Relaxed structures: AgZnGaAs2

In AgZnGaAs2, every Ag atom was replaced by Au or Hg. Each began in the structure of AgZnGaAs2, and the atoms and the lattice relaxed within its symmetry.

AuZnGaAs2 (P2/m), held on the lattice of AgZnGaAs2, relaxed in PBE (VASP):
{"group": "P2/m", "cell": {"a": 4.217, "b": 3.902, "c": 6.332, "beta": 102.73}, "sites": [["As", "2n", 0.1055, 0.5, 0.7852], ["Au", "1h", 0.5, 0.5, 0.5], ["Ga", "1d", 0.5, 0, 0], ["Zn", "1c", 0, 0, 0.5]]}
